Relaxed point defects in Nb2MoO8 (P1)

Each is one defect in a periodic cell, named by the atoms that it adds and removes. Nearby atoms may have rearranged, and its site needn't be the most stable one. Unless it was free, the lattice is the bulk crystal's, which may come from another functional.

V in place of one Mo atom (Mo15Nb32O128V, atomic moments summing to 0.8 μB), relaxed in r2SCAN:
176
Lattice="-5.8075 -7.8903 10.0893 -5.7576 8.0372 10.0894 -15.4202 0.0085 -0.0016" pbc="T T T"
O -13.505 0.242 0.495
O -9.652 0.24 0.489
O -5.797 0.237 0.487
O -1.936 0.237 0.493
O -15.429 0.298 2.169
O -11.577 0.297 2.161
O -7.724 0.294 2.151
O -3.87 0.294 2.16
O -13.522 -1.628 2.65
O -9.66 -1.637 2.63
O -5.816 -1.641 2.63
O -1.963 -1.643 2.632
Nb -13.501 0.543 2.719
Nb -9.658 0.545 2.662
Nb -5.795 0.539 2.66
Nb -1.934 0.539 2.667
O -9.611 0.329 4.547
O -17.29 0.327 4.551
O -5.76 0.322 4.55
O -13.411 0.402 4.579
O -15.276 -3.542 6.369
O -11.421 -3.544 6.37
O -7.572 -3.542 6.37
O -3.716 -3.539 6.373
Mo -16.989 -3.304 6.372
Mo -13.135 -3.288 6.371
Mo -9.289 -3.308 6.374
Mo -5.431 -3.311 6.376
O -17.129 -1.598 6.371
O -13.278 -1.594 6.372
O -9.443 -1.606 6.374
O -5.585 -1.607 6.374
O -7.599 0.444 6.374
O -3.72 0.445 6.372
O -15.242 0.47 6.377
O -11.435 0.499 6.371
Mo -16.939 0.682 6.374
V -13.084 0.735 6.376
Mo -9.317 0.693 6.375
Mo -5.429 0.671 6.375
O -17.123 2.39 6.374
O -13.276 2.388 6.396
O -9.424 2.401 6.375
O -5.582 2.378 6.374
O -15.252 4.423 6.374
O -11.385 4.412 6.369
O -7.538 4.425 6.373
O -3.688 4.412 6.373
Mo -16.963 4.649 6.374
Mo -13.1 4.606 6.369
Mo -5.4 4.649 6.376
Mo -9.251 4.655 6.375
O -17.316 -3.665 8.187
O -13.461 -3.665 8.19
O -9.607 -3.672 8.191
O -5.756 -3.67 8.191
O -17.296 0.314 8.189
O -13.405 0.34 8.171
O -9.614 0.317 8.196
O -5.76 0.31 8.191
O -17.294 4.302 8.194
O -13.425 4.275 8.2
O -9.577 4.305 8.193
O -5.727 4.295 8.193
Nb -13.5 0.081 10.022
O -17.387 -5.715 10.096
O -13.534 -5.719 10.086
O -9.679 -5.72 10.104
O -5.824 -5.722 10.099
Nb -17.374 -3.914 10.075
Nb -13.52 -3.913 10.077
Nb -9.667 -3.918 10.078
Nb -5.815 -3.921 10.079
O -17.378 -1.738 10.099
O -13.523 -1.738 10.059
O -9.664 -1.742 10.102
O -5.812 -1.741 10.101
Nb -17.357 0.065 10.07
Nb -9.659 0.061 10.077
Nb -5.803 0.061 10.079
O -17.368 2.249 10.102
O -13.514 2.243 10.108
O -9.649 2.247 10.102
O -5.794 2.243 10.102
Nb -9.639 4.047 10.08
Nb -5.787 4.045 10.081
Nb -17.351 4.05 10.079
Nb -13.495 4.051 10.088
O -17.354 6.229 10.105
O -13.497 6.223 10.093
O -9.639 6.227 10.104
O -5.781 6.223 10.105
Nb -17.347 8.031 10.087
Nb -13.485 8.03 10.083
Nb -9.623 8.029 10.083
Nb -5.764 8.026 10.091
O -19.302 -3.663 10.572
O -15.444 -3.667 10.575
O -11.592 -3.668 10.578
O -7.738 -3.671 10.578
O -19.29 0.314 10.576
O -15.429 0.315 10.562
O -11.578 0.314 10.577
O -7.725 0.313 10.58
O -19.277 4.3 10.581
O -15.42 4.299 10.577
O -11.567 4.293 10.58
O -7.71 4.294 10.58
O -21.23 -3.607 12.241
O -17.372 -3.612 12.24
O -13.518 -3.605 12.237
O -9.665 -3.616 12.246
O -21.216 0.372 12.245
O -17.357 0.369 12.24
O -13.504 0.365 12.233
O -9.655 0.368 12.248
O -9.639 4.346 12.247
O -21.203 4.356 12.246
O -17.35 4.354 12.247
O -13.493 4.351 12.246
O -19.317 -5.535 12.696
O -15.452 -5.54 12.716
O -11.614 -5.546 12.719
O -7.752 -5.546 12.721
Nb -19.302 -3.376 12.739
Nb -15.449 -3.366 12.746
Nb -11.588 -3.369 12.749
Nb -7.737 -3.371 12.75
O -19.303 -1.569 12.728
O -15.447 -1.563 12.715
O -11.595 -1.566 12.723
O -7.742 -1.568 12.72
Nb -19.286 0.612 12.74
Nb -15.426 0.614 12.735
Nb -11.584 0.612 12.747
Nb -7.727 0.61 12.749
O -19.291 2.418 12.727
O -15.43 2.419 12.711
O -11.59 2.417 12.72
O -7.728 2.414 12.722
Nb -19.278 4.6 12.748
Nb -7.712 4.593 12.75
Nb -15.425 4.597 12.75
Nb -11.564 4.593 12.751
O -23.101 -3.577 14.638
O -19.235 -3.609 14.633
O -15.382 -3.575 14.637
O -11.534 -3.586 14.64
O -23.088 0.401 14.64
O -19.234 0.386 14.636
O -15.369 0.4 14.632
O -11.526 0.398 14.642
O -23.076 4.383 14.64
O -19.22 4.385 14.635
O -15.366 4.377 14.638
O -11.509 4.376 14.641
O -19.075 -1.572 16.462
O -22.927 -1.533 16.463
O -15.212 -1.529 16.461
O -11.355 -1.536 16.464
O -21.05 0.503 16.462
O -17.196 0.494 16.456
O -13.34 0.509 16.465
O -9.485 0.507 16.46
Mo -22.764 0.741 16.467
Mo -18.91 0.73 16.459
Mo -15.054 0.741 16.46
Mo -11.199 0.741 16.468
O -22.908 2.448 16.464
O -19.055 2.435 16.463
O -15.206 2.447 16.461
O -11.346 2.447 16.466
O -23.091 0.388 18.283
O -19.231 0.37 18.278
O -15.377 0.387 18.28
O -11.516 0.384 18.285

N in place of one O atom (Mo8NNb16O63, charge +1), loosely relaxed in r2SCAN:
88
Lattice="-7.735 -7.9595 -0.0008 -5.7825 0.0734 10.0893 -11.5527 3.9882 -0.0012" pbc="T T T"
Nb -11.595 -3.978 0.006
Nb -3.928 -3.961 0.027
O -11.714 -5.776 0.101
O -7.874 -1.785 0.108
O -11.723 2.179 0.095
O -17.372 -3.97 0.442
O -9.659 -3.848 0.522
O -13.514 -3.553 0.475
O -5.865 -3.51 0.508
O -13.507 0.083 0.508
O -5.792 0.14 0.501
O -1.948 0.325 0.495
O -9.663 0.365 0.49
N -16.023 -1.686 0.768
O -16.826 -1.803 1.848
O -19.266 -3.503 2.149
O -15.403 -3.914 2.173
O -7.729 -3.865 2.208
O -11.583 -3.568 2.156
O -11.561 0.194 2.157
O -3.858 0.18 2.16
O -7.735 0.429 2.152
O -15.44 0.504 2.208
O -13.382 -5.606 2.538
O -9.533 -1.644 2.542
O -13.344 2.355 2.539
Nb -17.347 -3.691 2.635
Nb -5.777 0.571 2.641
Nb -9.68 -7.439 2.673
Nb -9.651 -3.478 2.69
Nb -13.523 -3.428 2.684
Nb -5.829 -3.392 2.665
Nb -9.665 0.412 2.678
Nb -13.496 0.557 2.659
O -9.789 -5.626 2.762
O -13.651 -1.627 2.767
O -5.975 -1.624 2.816
O -9.737 2.332 2.772
O -17.315 -3.297 4.461
O -17.312 0.078 4.504
O -5.712 0.462 4.545
O -21.183 -3.786 4.552
O -13.416 -3.752 4.561
O -9.642 -3.5 4.578
O -9.638 0.179 4.557
O -13.413 0.472 4.564
O -17.162 -5.574 6.177
O -9.433 -5.596 6.151
O -5.599 -1.64 6.163
O -19.131 -3.543 6.339
O -15.303 -3.533 6.312
Mo -20.848 -3.298 6.344
O -13.271 -1.602 6.265
O -15.275 0.449 6.324
O -7.575 0.451 6.332
Mo -16.991 0.651 6.311
O -11.428 -7.534 6.413
Mo -13.144 -7.294 6.383
O -7.58 -3.568 6.354
O -11.426 -3.544 6.446
Mo -17.007 -3.292 6.399
Mo -13.138 -3.303 6.372
Mo -9.29 -3.35 6.446
O -11.419 0.465 6.418
Mo -13.133 0.699 6.412
Mo -9.283 0.682 6.356
O -13.29 -5.596 6.499
O -17.141 -1.598 6.547
O -9.432 -1.648 6.603
O -13.279 2.404 6.56
O -9.555 -4.007 8.207
O -17.289 -3.787 8.174
O -13.534 -3.561 8.191
O -21.118 -3.347 8.235
O -13.499 0.195 8.181
O -5.786 0.17 8.159
O -17.298 0.458 8.159
O -9.553 0.455 8.203
O -13.349 2.281 9.937
O -13.394 -5.712 9.986
O -9.614 -1.765 10.013
O -17.238 -1.718 9.964
Nb -17.368 0.084 10.037
Nb -21.203 -3.89 10.06
Nb -13.517 -3.909 10.07
Nb -13.535 0.075 10.084
Nb -9.644 0.061 10.069
Nb -5.809 0.057 10.058

N in place of one O atom (Mo8NNb16O63, charge +3, atomic moments summing to 1.5 μB), loosely relaxed in r2SCAN:
88
Lattice="-7.735 -7.9595 -0.0008 -5.7825 0.0734 10.0893 -11.5527 3.9882 -0.0012" pbc="T T T"
Nb -7.738 -0.022 0.016
O -11.746 -5.646 0.144
O -7.866 -1.807 0.142
O -11.74 2.213 0.138
O -17.374 -3.989 0.489
O -9.67 -3.864 0.499
O -13.534 -3.55 0.472
O -5.826 -3.492 0.466
O -13.543 0.125 0.477
O -5.784 0.147 0.503
O -9.675 0.336 0.498
O -1.941 0.388 0.497
N -16.071 -1.704 0.884
O -16.822 -1.715 1.875
O -15.429 -3.943 2.178
O -7.713 -3.903 2.186
O -19.277 -3.579 2.174
O -11.593 -3.579 2.184
O -11.603 0.141 2.179
O -3.864 0.194 2.181
O -7.745 0.384 2.156
O -15.433 0.55 2.182
O -13.418 -5.624 2.52
O -9.54 -1.788 2.53
O -13.368 2.281 2.525
Nb -9.675 -7.781 2.717
Nb -17.391 -4.015 2.669
Nb -9.678 -3.892 2.72
Nb -13.522 -3.528 2.694
Nb -5.841 -3.396 2.664
O -13.716 -1.665 2.724
Nb -9.66 0.008 2.684
Nb -13.509 0.338 2.716
Nb -5.797 0.535 2.662
O -9.778 -5.731 2.761
O -5.992 -1.63 2.805
O -9.803 2.183 2.866
O -17.325 -3.358 4.457
O -17.298 0.095 4.496
O -21.169 -3.794 4.589
O -13.419 -3.761 4.555
O -9.621 -3.538 4.579
O -9.614 0.102 4.583
O -13.444 0.446 4.572
O -5.725 0.456 4.554
O -17.148 -5.553 6.133
O -9.437 -5.586 6.226
O -5.589 -1.636 6.177
O -15.298 -3.503 6.307
Mo -17.003 -3.273 6.328
O -13.263 -1.598 6.257
O -15.28 0.443 6.344
Mo -16.989 0.658 6.293
Mo -9.271 0.709 6.324
O -11.435 -7.52 6.41
Mo -13.146 -7.275 6.387
O -7.577 -3.551 6.375
O -19.143 -3.539 6.393
O -11.426 -3.537 6.434
Mo -20.853 -3.284 6.409
Mo -13.133 -3.293 6.378
Mo -9.288 -3.324 6.435
O -11.423 0.492 6.402
O -7.564 0.468 6.36
O -13.292 -5.581 6.504
O -17.157 -1.587 6.516
Mo -13.133 0.698 6.453
O -9.431 -1.633 6.595
O -13.304 2.397 6.588
O -9.596 -3.89 8.249
O -17.275 -3.76 8.171
O -13.527 -3.548 8.198
O -13.479 0.161 8.197
O -5.765 0.18 8.184
O -17.294 0.464 8.177
O -9.585 0.535 8.185
O -21.165 -3.361 8.28
O -9.523 -1.572 9.933
O -13.336 2.233 9.914
O -13.354 -5.706 10.01
Nb -17.36 -3.566 10.032
O -17.288 -1.648 10.021
Nb -17.374 0.286 10.034
Nb -13.554 -7.812 10.062
Nb -21.2 -3.963 10.084
Nb -13.512 -3.887 10.064
Nb -9.652 -3.352 10.064
Nb -9.656 0.555 10.065

N in place of one O atom (Mo8NNb16O63, atomic moments summing to 0.7 μB), loosely relaxed in r2SCAN:
88
Lattice="-7.735 -7.9595 -0.0008 -5.7825 0.0734 10.0893 -11.5527 3.9882 -0.0012" pbc="T T T"
O -7.672 -5.807 0.016
O -15.521 -1.809 0.011
O -7.752 -1.812 0.007
O -3.887 -1.81 0.006
Nb -7.736 -0.009 -0.001
O -11.561 2.186 0.033
O -7.757 2.188 0.036
N -17.38 -3.768 0.444
O -9.649 -3.773 0.484
O -13.48 -3.69 0.508
O -5.807 -3.71 0.487
O -13.511 0.229 0.483
O -9.656 0.255 0.489
O -5.813 0.25 0.49
O -1.986 0.278 0.511
O -11.586 0.304 2.149
O -19.33 -3.673 2.179
O -15.423 -3.669 2.168
O -11.577 -3.676 2.152
O -7.733 -3.684 2.155
O -15.434 0.302 2.152
O -7.73 0.3 2.164
O -3.888 0.296 2.152
O -13.533 -5.602 2.641
Nb -17.378 -3.434 2.642
O -17.381 -1.631 2.585
O -9.663 -1.625 2.623
O -5.82 -1.63 2.646
O -13.523 2.354 2.628
O -9.657 2.361 2.605
Nb -9.692 -7.41 2.67
O -9.691 -5.606 2.662
Nb -13.509 -3.422 2.663
Nb -9.661 -3.43 2.656
Nb -5.807 -3.432 2.661
O -13.51 -1.619 2.652
Nb -13.51 0.553 2.665
Nb -9.66 0.552 2.655
Nb -5.801 0.556 2.664
O -17.29 0.316 4.548
O -9.636 0.345 4.543
O -21.238 -3.664 4.561
O -17.279 -3.652 4.552
O -13.439 -3.643 4.564
O -9.614 -3.634 4.552
O -13.452 0.341 4.559
O -5.701 0.336 4.555
O -19.125 -3.504 6.307
O -7.569 0.456 6.312
O -11.44 -7.511 6.447
Mo -13.152 -7.281 6.382
O -17.159 -5.572 6.376
O -13.293 -5.575 6.38
O -9.446 -5.572 6.36
O -15.267 -3.53 6.387
O -11.416 -3.525 6.394
O -7.564 -3.534 6.359
Mo -20.838 -3.289 6.359
Mo -16.981 -3.297 6.363
Mo -13.13 -3.3 6.379
Mo -9.277 -3.302 6.37
O -17.124 -1.589 6.377
O -13.281 -1.595 6.39
O -9.422 -1.596 6.374
O -5.569 -1.605 6.355
O -11.414 0.443 6.388
O -15.262 0.453 6.385
Mo -16.976 0.678 6.374
Mo -13.125 0.684 6.383
Mo -9.278 0.683 6.368
O -13.259 2.388 6.376
O -21.072 -3.657 8.176
O -17.34 -3.661 8.179
O -13.46 -3.676 8.2
O -9.583 -3.668 8.194
O -17.319 0.34 8.19
O -13.449 0.336 8.203
O -9.57 0.318 8.187
O -5.852 0.3 8.165
O -17.417 -5.713 10.086
Nb -21.182 -3.896 10.063
Nb -17.368 -3.912 10.068
Nb -13.511 -3.918 10.081
Nb -9.672 -3.91 10.078
O -17.335 -1.729 10.085
Nb -17.365 0.07 10.079
Nb -9.671 0.069 10.079
Nb -5.859 0.075 10.058

N in place of one O atom (Mo8NNb16O63, charge +2, atomic moments summing to 0.7 μB), loosely relaxed in r2SCAN:
88
Lattice="-7.735 -7.9595 -0.0008 -5.7825 0.0734 10.0893 -11.5527 3.9882 -0.0012" pbc="T T T"
Nb -3.889 -3.772 0.002
Nb -7.742 0.01 0.01
O -11.726 -5.744 0.109
O -7.866 -1.776 0.123
O -11.745 2.193 0.103
O -17.377 -3.965 0.477
O -9.667 -3.854 0.508
O -13.526 -3.54 0.478
O -5.848 -3.503 0.473
O -13.538 0.082 0.487
O -5.788 0.168 0.506
O -9.666 0.351 0.497
O -1.951 0.353 0.495
N -16.019 -1.661 0.812
O -16.808 -1.712 1.833
O -15.418 -3.905 2.19
O -7.727 -3.883 2.189
O -11.583 -3.576 2.162
O -19.276 -3.526 2.16
O -11.582 0.17 2.156
O -3.854 0.193 2.183
O -7.743 0.418 2.162
O -15.424 0.535 2.218
O -13.397 -5.605 2.532
O -9.536 -1.728 2.534
O -13.343 2.341 2.522
Nb -9.673 -7.593 2.706
Nb -17.377 -3.918 2.663
Nb -9.668 -3.737 2.697
Nb -13.528 -3.448 2.688
Nb -5.829 -3.407 2.662
O -13.667 -1.626 2.742
Nb -9.661 0.118 2.68
Nb -13.495 0.497 2.697
Nb -5.787 0.566 2.655
O -9.783 -5.67 2.771
O -5.972 -1.632 2.78
O -9.78 2.247 2.828
O -17.322 -3.327 4.464
O -17.318 0.096 4.504
O -21.166 -3.789 4.572
O -13.416 -3.744 4.556
O -9.627 -3.499 4.569
O -9.631 0.141 4.579
O -13.413 0.485 4.572
O -5.724 0.463 4.552
O -17.166 -5.555 6.158
O -9.455 -5.577 6.172
O -5.607 -1.628 6.165
O -15.295 -3.509 6.307
O -13.268 -1.582 6.254
O -15.271 0.476 6.325
O -7.572 0.481 6.346
Mo -16.987 0.666 6.305
Mo -9.279 0.708 6.341
O -11.427 -7.529 6.406
Mo -13.141 -7.278 6.388
O -7.589 -3.561 6.373
O -19.142 -3.508 6.371
O -11.425 -3.521 6.431
Mo -20.855 -3.273 6.391
Mo -16.999 -3.269 6.362
Mo -13.137 -3.28 6.369
Mo -9.296 -3.331 6.432
O -11.419 0.488 6.422
Mo -13.13 0.718 6.443
O -13.276 -5.58 6.501
O -17.136 -1.579 6.531
O -9.428 -1.637 6.605
O -13.277 2.421 6.589
O -9.598 -3.97 8.226
O -17.287 -3.773 8.161
O -13.532 -3.536 8.184
O -13.492 0.194 8.189
O -5.77 0.18 8.165
O -17.291 0.469 8.161
O -9.56 0.478 8.199
O -21.146 -3.313 8.263
O -13.359 2.285 9.939
O -13.383 -5.698 9.981
O -17.265 -1.696 9.98
O -9.609 -1.7 10.033
Nb -17.352 0.117 10.029
Nb -21.207 -3.89 10.085
Nb -17.383 -3.855 10.061
Nb -13.514 -3.893 10.056
Nb -5.814 0.077 10.061
Nb -9.641 0.177 10.062

N in place of one O atom (Mo16NNb32O127, charge -1), loosely relaxed in r2SCAN:
176
Lattice="-5.8075 -7.8903 10.0893 -5.7576 8.0372 10.0894 -15.4202 0.0085 -0.0016" pbc="T T T"
O -13.521 0.208 0.512
O -9.637 0.208 0.511
O -5.792 0.241 0.495
O -1.945 0.237 0.49
O -15.439 0.297 2.16
O -11.577 0.285 2.174
O -7.718 0.294 2.162
O -3.871 0.291 2.156
O -5.809 -1.637 2.639
O -1.965 -1.639 2.635
O -13.535 -1.636 2.654
O -9.653 -1.638 2.653
Nb -13.506 0.543 2.659
Nb -9.651 0.542 2.661
Nb -5.795 0.541 2.663
Nb -1.944 0.538 2.659
O -17.31 0.34 4.546
O -13.445 0.325 4.557
O -9.59 0.322 4.558
O -5.74 0.323 4.556
O -17.127 -1.576 6.342
O -15.26 -3.533 6.364
O -11.422 -3.546 6.376
O -7.572 -3.546 6.376
O -3.716 -3.538 6.357
Mo -16.979 -3.29 6.395
Mo -13.138 -3.307 6.38
Mo -9.285 -3.313 6.378
Mo -5.426 -3.311 6.378
O -13.276 -1.6 6.377
O -9.431 -1.606 6.378
O -5.578 -1.603 6.375
O -15.257 0.448 6.369
O -11.406 0.438 6.375
O -7.555 0.436 6.377
O -3.701 0.439 6.372
Mo -16.973 0.671 6.373
Mo -13.121 0.672 6.375
Mo -9.269 0.669 6.377
Mo -5.413 0.668 6.379
O -17.126 2.38 6.359
O -13.265 2.378 6.373
O -9.416 2.376 6.375
O -5.565 2.375 6.377
O -15.247 4.414 6.364
O -11.395 4.417 6.369
O -7.543 4.418 6.373
O -3.69 4.416 6.373
Mo -16.963 4.644 6.363
Mo -5.403 4.65 6.379
Mo -13.111 4.652 6.366
Mo -9.257 4.651 6.369
O -13.454 -3.664 8.196
O -9.608 -3.669 8.194
O -5.747 -3.667 8.19
O -17.317 -3.606 8.156
O -17.302 0.342 8.181
O -13.446 0.317 8.192
O -9.594 0.314 8.193
O -5.738 0.313 8.194
O -17.289 4.303 8.175
O -13.435 4.297 8.187
O -9.58 4.295 8.19
O -5.728 4.293 8.194
N -17.405 -5.761 10.025
Nb -17.385 -7.856 10.076
O -13.525 -5.727 10.096
O -9.68 -5.722 10.096
O -5.832 -5.73 10.094
Nb -17.38 -3.99 10.082
Nb -13.53 -3.923 10.089
Nb -9.668 -3.921 10.086
Nb -5.804 -3.927 10.086
O -17.375 -1.685 10.1
O -13.506 -1.734 10.101
O -9.669 -1.738 10.097
O -5.829 -1.738 10.097
Nb -17.364 0.091 10.08
Nb -13.508 0.066 10.084
Nb -9.653 0.063 10.085
Nb -5.8 0.062 10.087
O -13.494 2.248 10.096
O -9.655 2.243 10.095
O -5.814 2.242 10.097
O -17.366 2.287 10.1
Nb -13.493 4.048 10.078
Nb -9.638 4.044 10.081
Nb -5.791 4.043 10.089
Nb -17.352 4.095 10.076
O -17.364 6.222 10.094
O -13.471 6.224 10.095
O -9.643 6.225 10.095
O -5.808 6.219 10.093
Nb -13.48 8.026 10.085
Nb -9.628 8.026 10.084
Nb -5.772 8.02 10.086
O -15.421 -3.657 10.601
O -11.59 -3.67 10.588
O -7.741 -3.671 10.581
O -19.331 -3.648 10.6
O -19.299 0.334 10.585
O -15.423 0.334 10.585
O -11.576 0.316 10.583
O -7.728 0.312 10.581
O -19.287 4.302 10.587
O -15.412 4.306 10.583
O -11.562 4.294 10.58
O -7.715 4.293 10.582
O -9.668 -3.617 12.246
O -21.219 0.372 12.249
O -13.503 0.368 12.249
O -9.654 0.366 12.247
O -13.49 4.35 12.245
O -9.642 4.347 12.247
O -21.238 -3.61 12.253
O -17.375 -3.623 12.267
O -13.512 -3.615 12.257
O -17.36 0.383 12.253
O -21.208 4.355 12.25
O -17.347 4.358 12.254
O -19.329 -5.545 12.733
O -15.452 -5.548 12.735
O -11.601 -5.546 12.732
O -7.76 -5.55 12.714
Nb -19.3 -3.359 12.735
Nb -15.454 -3.36 12.735
Nb -7.74 -3.37 12.745
O -19.308 -1.554 12.732
O -15.447 -1.556 12.732
O -11.592 -1.562 12.73
O -7.748 -1.566 12.724
Nb -19.289 0.621 12.748
Nb -15.434 0.62 12.748
O -19.3 2.423 12.732
O -15.428 2.422 12.733
O -11.581 2.418 12.728
O -7.734 2.415 12.716
Nb -15.419 4.597 12.75
Nb -11.593 -3.366 12.751
Nb -11.579 0.615 12.752
Nb -7.726 0.613 12.754
Nb -19.278 4.599 12.752
Nb -11.565 4.597 12.751
Nb -7.715 4.594 12.768
O -23.109 -3.595 14.632
O -19.243 -3.581 14.639
O -15.383 -3.581 14.641
O -11.534 -3.585 14.646
O -23.09 0.404 14.636
O -19.219 0.403 14.642
O -15.374 0.4 14.644
O -11.526 0.397 14.644
O -23.08 4.374 14.64
O -19.204 4.378 14.644
O -15.363 4.377 14.645
O -11.517 4.378 14.642
O -22.916 -1.542 16.425
O -19.062 -1.531 16.46
O -15.211 -1.532 16.463
O -11.357 -1.534 16.466
O -21.031 0.507 16.452
O -17.189 0.508 16.464
O -13.338 0.51 16.466
O -9.483 0.512 16.455
Mo -22.749 0.738 16.469
Mo -18.905 0.745 16.467
Mo -15.052 0.742 16.466
Mo -11.194 0.743 16.468
O -22.898 2.444 16.484
O -15.2 2.449 16.468
O -11.343 2.45 16.466
O -19.048 2.451 16.47
O -23.079 0.314 18.244
O -19.226 0.385 18.282
O -15.376 0.385 18.282
O -11.515 0.383 18.281

Rh in place of one Nb atom (Mo8Nb15O64Rh, charge -2), loosely relaxed in r2SCAN:
88
Lattice="-7.735 -7.9595 -0.0008 -5.7825 0.0734 10.0893 -11.5527 3.9882 -0.0012" pbc="T T T"
O -11.596 -5.8 -0.001
O -7.772 -5.783 0.006
Nb -15.436 -3.972 0.04
O -11.603 -1.809 0.038
Nb -11.588 -0.005 -0.001
Nb -7.724 0 0
Nb -3.873 0.01 0.001
O -11.571 2.181 0.033
Nb -19.308 -3.971 0.057
O -5.811 -3.719 0.441
O -13.513 -3.759 0.474
O -17.374 -3.682 0.514
O -9.674 -3.721 0.462
O -5.798 0.212 0.474
O -1.942 0.245 0.504
O -13.505 0.251 0.487
O -9.655 0.259 0.478
O -11.586 -3.704 2.135
O -7.778 -3.672 2.125
O -3.858 0.235 2.142
O -15.414 0.291 2.121
O -7.733 0.276 2.141
O -19.347 -3.659 2.202
O -15.39 -3.68 2.163
O -11.577 0.332 2.161
Rh -17.359 -3.556 2.531
Nb -9.695 -3.416 2.629
O -5.82 -1.731 2.645
O -17.373 -1.587 2.585
O -9.703 -1.604 2.638
Nb -9.645 0.591 2.638
O -9.632 2.398 2.594
Nb -9.657 -7.409 2.69
O -13.506 -5.749 2.662
O -9.723 -5.603 2.682
Nb -5.823 -3.68 2.662
Nb -13.519 -3.493 2.665
O -13.464 -1.673 2.675
Nb -5.78 0.369 2.694
Nb -13.518 0.523 2.654
O -13.519 2.326 2.669
O -9.627 -3.625 4.541
O -17.22 -3.499 4.485
O -9.581 0.38 4.538
O -21.199 -3.657 4.586
O -13.46 -3.714 4.557
O -17.3 0.347 4.595
O -13.482 0.321 4.564
O -5.725 0.257 4.612
Mo -16.997 -3.294 6.222
O -17.156 -5.551 6.326
O -11.413 0.447 6.349
O -11.423 -7.535 6.427
O -13.295 -5.618 6.398
O -9.435 -5.579 6.378
O -19.124 -3.531 6.351
O -15.259 -3.536 6.381
O -11.452 -3.547 6.368
O -7.601 -3.511 6.37
Mo -20.841 -3.299 6.399
Mo -13.18 -3.317 6.37
Mo -9.314 -3.287 6.356
O -17.14 -1.575 6.387
O -13.295 -1.606 6.359
O -9.456 -1.575 6.358
O -5.581 -1.626 6.439
O -15.263 0.447 6.414
O -7.565 0.456 6.398
Mo -16.984 0.646 6.384
Mo -5.407 0.634 6.417
Mo -13.13 0.671 6.371
Mo -9.276 0.697 6.37
O -13.266 2.38 6.382
O -17.305 -3.667 8.168
O -13.45 -3.67 8.194
O -21.141 -3.649 8.211
O -9.625 -3.649 8.174
O -17.355 0.301 8.212
O -13.424 0.319 8.189
O -5.737 0.306 8.24
O -9.612 0.356 8.18
Nb -17.37 -3.912 10.001
O -9.631 -1.723 10.043
Nb -13.528 -3.908 10.082
Nb -9.676 -3.899 10.071
O -21.215 -1.715 10.062
O -13.552 -1.726 10.066
O -13.53 2.254 10.083

Rh in place of one Nb atom (Mo8Nb15O64Rh, charge +2, atomic moments summing to 1.8 μB), loosely relaxed in r2SCAN:
88
Lattice="-7.735 -7.9595 -0.0008 -5.7825 0.0734 10.0893 -11.5527 3.9882 -0.0012" pbc="T T T"
O -7.738 -5.8 0.002
O -11.601 -5.745 0.017
O -15.466 -1.808 0.024
Nb -15.436 -0.011 0.011
O -11.559 2.181 0.015
Nb -11.565 -3.952 0.061
O -7.672 -1.816 0.07
O -17.38 -3.73 0.487
O -13.502 -3.722 0.5
O -9.638 -3.74 0.53
O -9.656 0.18 0.472
O -1.969 0.228 0.459
O -13.522 0.262 0.493
O -5.802 0.287 0.482
O -5.814 -3.806 0.556
O -19.336 -3.732 2.13
O -3.867 0.282 2.128
O -15.439 -3.756 2.158
O -7.708 -3.812 2.226
O -11.577 -3.65 2.182
O -15.467 0.25 2.187
O -11.573 0.263 2.16
O -7.727 0.333 2.161
Rh -17.387 -3.919 2.423
O -9.679 2.245 2.473
O -9.707 -5.658 2.634
O -13.474 -5.579 2.608
O -9.584 -1.722 2.623
O -13.547 -1.626 2.615
O -5.841 -1.597 2.648
Nb -5.779 0.591 2.644
O -13.558 2.322 2.607
Nb -9.664 -7.528 2.677
Nb -9.656 -3.665 2.726
Nb -13.557 -3.435 2.693
Nb -5.816 -3.359 2.671
Nb -9.647 0.173 2.655
Nb -13.513 0.501 2.671
O -17.372 -2.23 3.414
O -17.398 -3.323 4.328
O -21.17 -3.672 4.547
O -17.308 0.3 4.527
O -9.615 0.345 4.516
O -5.71 0.377 4.534
O -13.438 -3.643 4.561
O -9.649 -3.641 4.585
O -13.444 0.331 4.551
O -17.193 -5.467 6.158
O -19.103 -3.546 6.335
O -15.307 -3.505 6.303
O -5.573 -1.577 6.314
O -7.58 0.562 6.322
Mo -9.284 0.777 6.347
O -11.411 -7.478 6.377
Mo -13.122 -7.257 6.355
O -13.272 -5.555 6.386
O -9.394 -5.576 6.356
O -11.425 -3.497 6.414
O -7.581 -3.484 6.352
Mo -20.822 -3.287 6.376
Mo -17.011 -3.282 6.443
Mo -13.137 -3.286 6.393
Mo -9.285 -3.25 6.424
O -17.165 -1.585 6.375
O -13.293 -1.586 6.375
O -9.423 -1.545 6.406
O -15.275 0.469 6.361
O -11.408 0.485 6.358
Mo -16.982 0.709 6.353
Mo -13.124 0.691 6.378
O -13.285 2.392 6.39
O -9.587 -3.67 8.205
O -21.119 -3.627 8.186
O -17.221 -3.633 8.201
O -13.513 -3.648 8.198
O -13.449 0.291 8.183
O -5.762 0.298 8.156
O -17.326 0.351 8.161
O -9.569 0.472 8.155
O -9.733 -1.714 10.037
Nb -17.378 0.093 10.047
Nb -5.868 0.07 10.039
Nb -21.172 -3.91 10.075
Nb -13.519 -3.922 10.081
O -17.403 -1.714 10.057
Nb -13.511 0.062 10.065
Nb -9.683 0.086 10.051
O -13.531 2.253 10.082
